Relaxed structures: Fm-3m Au(111) on I-42m Cu2ZnGeSe4(103)

8 cells of Au(111) on 1 of Cu2ZnGeSe4(103), with [10-1] along [010]; the film is strained by −0.4% and −4.3% in the plane and +3.2% along its normal. The learned potential PET-MAD placed the film on the substrate, for up to three pairs of terminations. DFT then relaxed up to 6 Å on each side of the interface, with the rest of the substrate held and the rest of the film rigid, and the same atoms of each slab alone.

The interface (Au40Cu16Ge8Se32Zn8), relaxed in r2SCAN+rVV10:
104
Lattice="5.5615 0 0 -2.7807 10.0298 0 0 0 50.4" pbc="T T F"
Se -1.398 7.352 7.304
Se 4.109 3.466 7.831
Ge 3.246 5.54 8.302
Se 1.566 9.774 8.741
Cu 3.143 1.734 9.043
Zn 0.065 7.905 9.19
Se 1.338 5.754 9.651
Cu -0.227 3.874 9.86
Se 1.285 2.026 10.386
Ge -0.005 0.026 10.755
Se -1.397 8.147 11.208
Cu 2.772 6.23 11.521
Se 4.172 4.327 11.919
Zn 2.772 2.33 12.313
Se 4.198 0.357 12.732
Cu 0 8.506 13.094
Se 1.363 6.581 13.425
Ge 0 4.648 13.866
Se 1.363 2.714 14.306
Cu 0 0.789 14.637
Se -1.364 8.938 14.999
Zn 2.781 6.96 15.409
Se -1.363 4.983 15.82
Cu 2.781 3.102 16.181
Se 4.144 1.177 16.513
Ge 0 9.273 16.953
Se 1.363 7.34 17.393
Cu 0 5.415 17.725
Se 1.417 3.534 18.086
Zn 0 1.556 18.497
Se -1.364 9.608 18.907
Cu 2.781 7.728 19.269
Se -1.417 5.802 19.6
Ge 2.781 3.869 20.041
Se 4.144 1.936 20.481
Cu 2.781 0.011 20.812
Se 1.417 8.16 21.174
Zn 0 6.182 21.584
Se 1.417 4.204 21.995
Cu 0 2.324 22.356
Se 1.363 0.399 22.688
Ge 2.781 8.495 23.128
Se -1.417 6.562 23.568
Cu 2.781 4.637 23.9
Se 4.198 2.756 24.261
Zn 2.781 0.778 24.672
Se 1.417 8.83 25.082
Cu 0 6.95 25.444
Se 1.363 5.024 25.775
Ge -0.021 3.099 26.261
Se 1.376 1.178 26.66
Cu 2.807 9.287 26.971
Se -1.393 7.356 27.293
Zn 2.814 5.338 27.731
Se 4.188 3.404 28.277
Cu 2.737 1.523 28.581
Se 1.386 9.665 28.847
Ge 0.101 7.675 29.149
Se 1.328 5.648 29.664
Cu -0.02 3.749 30.309
Se 1.361 1.875 30.498
Zn 5.309 0.119 30.972
Se -1.329 8.107 30.98
Cu 2.992 6.073 31.232
Au 4.238 1.573 32.978
Au 0.05 4.081 32.953
Au 2.862 4.073 32.953
Au 1.485 1.628 33.134
Au 0.048 9.106 33.164
Au 1.456 6.546 33.284
Au -1.291 6.511 33.396
Au 2.757 9.125 33.358
Au 0.034 2.413 35.58
Au 2.812 2.42 35.567
Au 1.414 4.878 35.627
Au -1.354 9.964 35.643
Au 4.202 4.864 35.68
Au 0.044 7.436 35.689
Au 2.819 7.422 35.709
Au 1.398 9.973 35.692
Au 0.022 0.726 38.079
Au 2.803 0.726 38.079
Au 1.413 3.233 38.079
Au 4.194 3.233 38.079
Au 0.022 5.741 38.079
Au 2.803 5.741 38.079
Au -1.368 8.248 38.079
Au 1.413 8.248 38.079
Au 1.413 1.57 40.533
Au 4.194 1.57 40.533
Au 0.023 4.077 40.533
Au 2.804 4.077 40.533
Au -1.367 6.585 40.533
Au 1.413 6.585 40.533
Au 0.023 9.092 40.533
Au 2.804 9.092 40.533
Au 0.024 2.41 43.053
Au 2.805 2.41 43.053
Au 1.415 4.918 43.053
Au 4.196 4.918 43.053
Au 0.024 7.425 43.053
Au 2.805 7.425 43.053
Au -1.366 9.932 43.053
Au 1.415 9.932 43.053

The strained slab of Fm-3m Au(111) alone (Au40), relaxed in r2SCAN+rVV10:
40
Lattice="5.5615 0 0 -2.7807 10.0298 0 0 0 23.04" pbc="T T F"
Au 1.424 1.555 6.622
Au 4.205 1.555 6.622
Au 0.034 4.062 6.622
Au 2.815 4.062 6.622
Au -1.357 6.57 6.623
Au 1.424 6.569 6.622
Au 0.034 9.077 6.622
Au 2.815 9.077 6.622
Au 0.019 2.429 9.108
Au 2.799 2.429 9.108
Au 1.409 4.937 9.108
Au 4.189 4.937 9.108
Au 0.019 7.444 9.108
Au 2.799 7.444 9.108
Au -1.372 9.952 9.108
Au 1.409 9.952 9.108
Au 0.023 0.755 11.523
Au 2.803 0.755 11.523
Au 1.413 3.263 11.523
Au 4.194 3.263 11.523
Au 0.023 5.77 11.523
Au 2.803 5.77 11.523
Au -1.368 8.278 11.523
Au 1.413 8.278 11.523
Au 1.414 1.599 13.977
Au 4.195 1.599 13.977
Au 0.023 4.107 13.977
Au 2.804 4.107 13.977
Au -1.367 6.614 13.977
Au 1.414 6.614 13.977
Au 0.023 9.122 13.977
Au 2.804 9.122 13.977
Au 0.025 2.439 16.497
Au 2.805 2.439 16.497
Au -1.366 4.947 16.497
Au 1.415 4.947 16.497
Au 0.025 7.454 16.497
Au 2.805 7.454 16.497
Au -1.366 9.962 16.497
Au 1.415 9.962 16.497

The interface (Au40Cu16Ge8Se32Zn8), relaxed in r2SCAN+rVV10:
104
Lattice="5.5615 0 0 -2.7807 10.0298 0 0 0 50.4" pbc="T T F"
Se 1.697 5.04 7.409
Se 1.599 1.131 7.789
Cu 0.117 6.474 8.057
Zn 0.501 3.104 8.389
Se -1.55 7.571 9.053
Cu -2.479 9.873 9.118
Ge 2.862 5.474 9.443
Se 4.11 3.45 9.843
Cu 2.451 1.578 9.957
Se 1.324 9.819 10.608
Zn 0.03 7.756 10.96
Se 1.413 5.755 11.368
Cu -0.017 3.857 11.703
Se 1.37 1.951 12.074
Ge 0 0.022 12.507
Se -1.417 8.118 12.947
Cu 2.781 6.193 13.279
Se 4.198 4.312 13.64
Zn 2.781 2.335 14.051
Se 4.198 0.357 14.461
Cu 0 8.506 14.822
Se 1.363 6.581 15.154
Ge 0 4.648 15.594
Se 1.363 2.714 16.035
Cu 0 0.789 16.366
Se -1.364 8.938 16.728
Zn 2.781 6.96 17.138
Se -1.363 4.983 17.548
Cu 2.781 3.102 17.91
Se 4.144 1.177 18.242
Ge 0 9.273 18.682
Se 1.363 7.34 19.122
Cu 0 5.415 19.454
Se 1.417 3.534 19.815
Zn 0 1.556 20.226
Se -1.364 9.608 20.636
Cu 2.781 7.728 20.997
Se -1.417 5.802 21.329
Ge 2.781 3.869 21.769
Se 4.144 1.936 22.209
Cu 2.781 0.011 22.541
Se 1.417 8.16 22.903
Zn 0 6.182 23.313
Se 1.417 4.204 23.723
Cu 0 2.324 24.085
Se 1.363 0.399 24.417
Ge 2.781 8.495 24.857
Se -1.417 6.562 25.297
Cu 2.781 4.637 25.629
Se 4.191 2.727 25.993
Zn 2.72 0.806 26.468
Se 1.399 8.856 26.797
Cu 0.033 6.947 27.143
Se 1.312 4.972 27.445
Ge -0.041 3.026 27.995
Se 1.45 1.222 28.566
Cu 2.832 9.345 28.618
Se -1.431 7.382 28.947
Zn 2.93 5.285 29.271
Se 4.258 3.401 29.983
Se 1.355 9.604 30.477
Cu 2.805 1.569 30.772
Se 1.191 5.641 30.989
Ge -0.128 7.717 30.976
Au 5.384 0.088 32.828
Au 1.216 2.535 32.802
Au 3.973 2.568 33.016
Au 2.573 0.143 33.128
Au 2.662 5.095 33.108
Au -1.428 7.601 33.113
Au -0.156 4.96 33.225
Au 1.378 7.664 33.342
Au -0.095 1.713 35.431
Au 4.062 4.201 35.541
Au -1.511 9.256 35.539
Au 2.669 1.731 35.576
Au 1.291 4.194 35.589
Au -0.08 6.727 35.617
Au 2.721 6.73 35.608
Au 1.282 9.299 35.594
Au 1.295 0.895 37.994
Au 4.075 0.895 37.994
Au -0.096 3.403 37.994
Au 2.685 3.403 37.994
Au -1.486 5.91 37.994
Au 1.295 5.91 37.994
Au -0.096 8.418 37.994
Au 2.685 8.418 37.994
Au 2.686 0.051 40.448
Au 5.466 0.051 40.448
Au 1.295 2.559 40.448
Au 4.076 2.559 40.448
Au -0.095 5.066 40.448
Au 2.686 5.066 40.448
Au -1.486 7.574 40.448
Au 1.295 7.574 40.448
Au -0.094 1.719 42.968
Au 2.687 1.719 42.968
Au 1.297 4.226 42.968
Au 4.077 4.226 42.968
Au -0.094 6.734 42.968
Au 2.687 6.734 42.968
Au -1.484 9.241 42.968
Au 1.297 9.241 42.968
